Relaxed crystal structures

Hf2CoP (P21/m), relaxed in PBEsol:
{"group": "P2_1/m", "cell": {"a": 5.136, "b": 3.557, "c": 7.301, "beta": 109.67}, "sites": [["Hf", "2e", 0.207, 0.25, 0.4196], ["Hf", "2e", 0.7269, 0.25, 0.9345], ["Co", "2e", 0.1433, 0.25, 0.7901], ["P", "2e", 0.6396, 0.25, 0.289]]}

Hf2CuP (P21/m), relaxed in r2SCAN:
{"group": "P2_1/m", "cell": {"a": 5.211, "b": 3.591, "c": 7.47, "beta": 110.14}, "sites": [["Hf", "2e", 0.2185, 0.25, 0.4249], ["Hf", "2e", 0.724, 0.25, 0.928], ["Cu", "2e", 0.6395, 0.25, 0.2866], ["P", "2e", 0.1378, 0.25, 0.7904]]}
